Relaxed surfaces of ScTiCo2Si2 (P21/m)

Miller indices refer to the conventional cell with roughly a = 6.3 Å, b = 3.9 Å, c = 6.8 Å, beta = 89.8°. A slab's termination, or an adsorbate's site, needn't be the most stable one. Unless it was free, the lattice is the bulk crystal's, which may come from another functional.

A (101) slab with H added as an adsorbate (Co16HSc8Si16Ti8), relaxed in RPBE with the first 24 atoms held:
49
Lattice="7.7441 0 0 0 9.3393 0 0 0 22.6038" pbc="T T F"
Si 0.968 9.268 6.156
Si 4.84 9.268 6.156
Sc 0.968 6.447 6.287
Sc 4.84 6.447 6.287
Ti 2.904 1.9 6.526
Ti 6.776 1.9 6.526
Co 2.904 4.709 6.99
Co 6.776 4.709 6.99
Si 0.968 3.639 7.089
Si 4.84 3.639 7.089
Co 2.904 8.776 7.233
Co 6.776 8.776 7.233
Co 0.968 1.336 7.996
Co 4.84 1.336 7.996
Si 2.904 6.613 8.246
Si 6.776 6.613 8.246
Co 0.968 5.448 8.823
Co 4.84 5.448 8.823
Si 2.904 0.681 9.162
Si 6.776 0.681 9.162
Sc 2.904 3.525 9.191
Sc 6.776 3.525 9.191
Ti 0.968 8.169 9.182
Ti 4.84 8.169 9.182
Sc 0.968 1.574 10.903
Sc 4.84 1.58 10.905
Si 0.968 4.416 10.934
Si 4.84 4.425 10.945
Ti 2.903 6.268 10.922
Ti 6.777 6.268 10.922
Co 2.893 9.007 11.299
Co 6.787 9.007 11.299
Si 0.968 7.832 11.818
Si 4.84 7.839 11.873
Co 2.899 3.748 12.103
Co 6.781 3.748 12.103
Co 0.968 5.666 12.857
Co 4.84 5.67 12.883
Si 2.89 1.458 12.97
Si 6.79 1.458 12.97
Co 4.84 0.412 13.122
Co 0.968 0.339 13.227
Ti 0.968 3.215 13.579
Ti 4.84 3.182 13.558
Sc 2.89 7.968 13.835
Sc 6.79 7.968 13.835
Si 2.9 5.158 13.941
Si 6.78 5.158 13.941
H 0.968 8.829 14.596

A (101) slab with NH2 added as an adsorbate (Co16H2NSc8Si16Ti8), relaxed in RPBE with the first 24 atoms held:
51
Lattice="7.7441 0 0 0 9.3393 0 0 0 22.6038" pbc="T T F"
Si 0.968 9.268 6.156
Si 4.84 9.268 6.156
Sc 0.968 6.447 6.287
Sc 4.84 6.447 6.287
Ti 2.904 1.9 6.526
Ti 6.776 1.9 6.526
Co 2.904 4.709 6.99
Co 6.776 4.709 6.99
Si 0.968 3.639 7.089
Si 4.84 3.639 7.089
Co 2.904 8.776 7.233
Co 6.776 8.776 7.233
Co 0.968 1.336 7.996
Co 4.84 1.336 7.996
Si 2.904 6.613 8.246
Si 6.776 6.613 8.246
Co 0.968 5.448 8.823
Co 4.84 5.448 8.823
Si 2.904 0.681 9.162
Si 6.776 0.681 9.162
Sc 2.904 3.525 9.191
Sc 6.776 3.525 9.191
Ti 0.968 8.169 9.182
Ti 4.84 8.169 9.182
Sc 0.968 1.567 10.916
Sc 4.84 1.582 10.904
Si 0.968 4.417 10.927
Si 4.84 4.424 10.945
Ti 2.91 6.27 10.922
Ti 6.77 6.27 10.922
Co 2.894 9.012 11.301
Co 6.786 9.012 11.301
Si 0.968 7.831 11.812
Si 4.84 7.851 11.88
Co 2.896 3.754 12.106
Co 6.784 3.754 12.106
Co 0.968 5.667 12.844
Co 4.84 5.671 12.879
Si 2.885 1.465 12.968
Si 6.795 1.465 12.968
Co 4.84 0.432 13.132
Co 0.968 0.329 13.229
Ti 0.968 3.235 13.581
Ti 4.84 3.185 13.551
Si 2.9 5.164 13.943
Si 6.78 5.164 13.943
Sc 2.9 7.987 13.866
Sc 6.78 7.987 13.866
N 0.968 8.53 15.032
H 0.968 7.53 15.304
H 0.968 9.082 15.892

A (101) slab with NH2 added as an adsorbate (Co16H2NSc8Si16Ti8), relaxed in RPBE with the first 24 atoms held:
51
Lattice="7.7441 0 0 0 9.3393 0 0 0 22.6038" pbc="T T F"
Si 0.968 9.268 6.156
Si 4.84 9.268 6.156
Sc 0.968 6.447 6.287
Sc 4.84 6.447 6.287
Ti 2.904 1.9 6.526
Ti 6.776 1.9 6.526
Co 2.904 4.709 6.99
Co 6.776 4.709 6.99
Si 0.968 3.639 7.089
Si 4.84 3.639 7.089
Co 2.904 8.776 7.233
Co 6.776 8.776 7.233
Co 0.968 1.336 7.996
Co 4.84 1.336 7.996
Si 2.904 6.613 8.246
Si 6.776 6.613 8.246
Co 0.968 5.448 8.823
Co 4.84 5.448 8.823
Si 2.904 0.681 9.162
Si 6.776 0.681 9.162
Sc 2.904 3.525 9.191
Sc 6.776 3.525 9.191
Ti 0.968 8.169 9.182
Ti 4.84 8.169 9.182
Sc 0.968 1.603 10.896
Sc 4.84 1.562 10.923
Si 0.968 4.44 10.926
Si 4.84 4.414 10.935
Ti 2.926 6.282 10.934
Ti 6.754 6.282 10.934
Co 2.917 8.993 11.284
Co 6.763 8.993 11.284
Si 0.968 7.832 11.792
Si 4.84 7.847 11.977
Co 2.9 3.766 12.086
Co 6.78 3.766 12.086
Co 0.968 5.674 12.845
Co 4.84 5.655 12.867
Co 0.968 0.455 12.998
Si 2.922 1.479 12.988
Si 6.758 1.479 12.988
Co 4.84 0.419 13.181
Ti 0.968 3.229 13.559
Ti 4.84 3.207 13.584
Si 2.903 5.147 13.938
Si 6.777 5.147 13.938
Sc 2.689 7.965 13.948
Sc 6.991 7.965 13.948
N 0.968 8.142 15.417
H 0.968 8.984 16.003
H 0.968 7.342 16.064

A (101) slab with NH2 added as an adsorbate (Co16H2NSc8Si16Ti8), relaxed in RPBE with the first 24 atoms held:
51
Lattice="7.7441 0 0 0 9.3393 0 0 0 22.6038" pbc="T T F"
Si 0.968 9.268 6.156
Si 4.84 9.268 6.156
Sc 0.968 6.447 6.287
Sc 4.84 6.447 6.287
Ti 2.904 1.9 6.526
Ti 6.776 1.9 6.526
Co 2.904 4.709 6.99
Co 6.776 4.709 6.99
Si 0.968 3.639 7.089
Si 4.84 3.639 7.089
Co 2.904 8.776 7.233
Co 6.776 8.776 7.233
Co 0.968 1.336 7.996
Co 4.84 1.336 7.996
Si 2.904 6.613 8.246
Si 6.776 6.613 8.246
Co 0.968 5.448 8.823
Co 4.84 5.448 8.823
Si 2.904 0.681 9.162
Si 6.776 0.681 9.162
Sc 2.904 3.525 9.191
Sc 6.776 3.525 9.191
Ti 0.968 8.169 9.182
Ti 4.84 8.169 9.182
Sc 0.968 1.582 10.913
Sc 4.84 1.57 10.901
Ti 2.902 6.267 10.918
Ti 6.779 6.266 10.919
Si 0.968 4.395 10.951
Si 4.84 4.417 10.95
Co 2.902 8.991 11.269
Co 6.779 8.99 11.269
Si 4.84 7.837 11.849
Si 0.969 7.809 11.859
Co 2.925 3.762 12.142
Co 6.755 3.761 12.142
Co 0.967 5.642 12.846
Co 4.841 5.696 12.844
Si 2.895 1.474 12.982
Si 6.787 1.474 12.983
Co 0.969 0.377 13.096
Co 4.841 0.409 13.106
Ti 4.842 3.181 13.546
Ti 0.97 3.109 13.84
Sc 2.908 8.023 13.811
Sc 6.773 8.021 13.81
Si 6.775 5.25 13.888
Si 2.905 5.256 13.882
N 0.997 3.008 15.777
H 1.03 2.137 16.305
H 0.984 3.799 16.419
